Relaxed structures: GaAs0.0625Sb0.9375/AlAs on In0.9625Ga0.0375P(110)

Each layer is strained to the substrate's lattice, and an alloy is one quasirandom cell.

Bulk GaAs0.0625Sb0.9375, strained in its (110) plane (GaAs0.0625Sb0.9375), relaxed in r2SCAN+rVV10:
{"group": "Pmm2", "cell": {"a": 8.299, "b": 8.8, "c": 11.736}, "sites": [["As", "1b", 0, 0.5, 0.877], ["Ga", "2e", 0.2483, 0, 0.2452], ["Ga", "2e", 0.2489, 0, 0.7475], ["Ga", "2f", 0.2383, 0.5, 0.7546], ["Ga", "2f", 0.2502, 0.5, 0.2474], ["Ga", "2g", 0, 0.2498, 0.4975], ["Ga", "2g", 0, 0.2615, 0.991], ["Ga", "2h", 0.5, 0.2503, 0.9974], ["Ga", "2h", 0.5, 0.2516, 0.4999], ["Sb", "1a", 0, 0, 0.3773], ["Sb", "1a", 0, 0, 0.8786], ["Sb", "1b", 0, 0.5, 0.3775], ["Sb", "1c", 0.5, 0, 0.3772], ["Sb", "1c", 0.5, 0, 0.8772], ["Sb", "1d", 0.5, 0.5, 0.3778], ["Sb", "1d", 0.5, 0.5, 0.877], ["Sb", "4i", 0.2478, 0.252, 0.1251], ["Sb", "4i", 0.2479, 0.2519, 0.6298]]}

A superlattice of the two layers (32 Al, 34 As, 32 Ga and 30 Sb atoms), relaxed in r2SCAN:
128
Lattice="8.2986 0 0 0 11.736 0 0 0 33.3424" pbc="T T T"
Ga 4.149 0.093 1.037
Ga 0 5.957 1.029
Sb 2.055 4.367 1.096
Sb 6.244 4.367 1.096
Ga 4.149 5.918 1.067
Sb 2.055 10.296 1.099
Sb 6.243 10.296 1.099
Ga 0 0.168 1.16
As 0 1.491 3.277
Sb 4.149 1.483 3.265
Ga 1.979 2.937 3.3
Ga 6.319 2.937 3.3
Sb 0 7.346 3.261
Sb 4.149 7.34 3.273
Ga 2.078 8.884 3.298
Ga 6.221 8.884 3.298
Ga 0 0.147 5.378
Ga 4.149 0.076 5.476
Sb 2.056 4.388 5.487
Sb 6.242 4.388 5.487
Ga 0 5.945 5.478
Ga 4.149 5.912 5.47
Sb 2.057 10.308 5.484
Sb 6.242 10.308 5.484
Sb 0 1.461 7.687
Sb 4.149 1.483 7.687
Ga 2.064 3.003 7.702
Ga 6.235 3.003 7.702
Sb 0 7.348 7.687
Sb 4.149 7.351 7.687
Ga 2.06 8.899 7.702
Ga 6.239 8.899 7.702
Ga 4.149 0.073 9.895
Sb 2.057 4.387 9.921
Sb 6.242 4.387 9.921
Ga 0 5.941 9.893
Ga 4.149 5.911 9.901
Sb 2.057 10.306 9.923
Sb 6.241 10.306 9.923
Ga 0 0.146 9.992
As 0 1.492 12.08
Sb 4.149 1.486 12.092
Ga 1.979 2.927 12.112
Ga 6.319 2.927 12.112
Sb 4.149 7.341 12.088
Sb 0 7.35 12.095
Ga 2.078 8.877 12.115
Ga 6.221 8.877 12.115
Ga 0 0.166 14.173
Ga 4.149 0.091 14.297
Sb 2.053 4.383 14.313
Sb 6.245 4.383 14.313
Ga 4.149 5.91 14.27
Ga 0 5.955 14.302
Sb 2.055 10.315 14.306
Sb 6.244 10.315 14.306
Sb 0 1.459 16.475
Sb 4.149 1.471 16.523
Sb 0 7.337 16.521
Sb 4.149 7.337 16.479
Ga 2.068 8.913 16.544
Ga 6.231 8.913 16.544
Ga 2.069 3.032 16.567
Ga 6.23 3.032 16.567
As 2.076 4.396 18.619
As 6.222 4.396 18.619
Al 4.149 5.78 18.642
As 2.077 10.254 18.613
As 6.222 10.254 18.614
Al 0 11.63 18.631
Al 0 5.77 18.661
Al 4.149 11.635 18.657
As 0 1.447 20.557
As 4.149 1.449 20.576
Al 2.076 2.864 20.553
Al 6.223 2.864 20.553
As 0 7.318 20.58
As 4.149 7.317 20.573
Al 2.075 8.73 20.555
Al 6.224 8.73 20.555
As 2.074 4.38 22.517
As 6.224 4.38 22.517
Al 0 5.809 22.536
Al 4.149 5.809 22.532
As 2.074 10.25 22.516
As 6.224 10.25 22.516
Al 0 11.681 22.527
Al 4.149 11.679 22.534
As 0 1.449 24.498
As 4.149 1.45 24.497
Al 2.075 2.879 24.487
Al 6.224 2.879 24.487
As 0 7.318 24.497
As 4.149 7.318 24.497
Al 2.074 8.749 24.487
Al 6.225 8.749 24.487
As 2.074 4.382 26.452
As 6.224 4.382 26.452
Al 0 5.813 26.461
Al 4.149 5.813 26.464
As 2.074 10.253 26.453
As 6.224 10.253 26.453
Al 0 11.683 26.47
Al 4.149 11.682 26.462
As 4.149 1.446 28.431
Al 2.075 2.876 28.418
Al 6.223 2.876 28.418
As 0 7.315 28.428
As 4.149 7.315 28.435
Al 2.074 8.743 28.415
Al 6.224 8.743 28.415
As 0 1.443 28.451
As 2.077 4.387 30.373
As 6.222 4.387 30.373
Al 0 5.796 30.388
Al 4.149 5.805 30.404
As 2.077 10.245 30.377
As 6.222 10.245 30.377
Al 0 11.658 30.42
Al 4.149 11.662 30.391
As 4.149 1.455 32.323
Al 2.071 2.828 32.285
Al 6.228 2.828 32.285
As 0 7.323 32.325
Al 2.069 8.707 32.306
Al 6.23 8.707 32.306
As 0 1.449 32.369
As 4.149 7.318 32.364
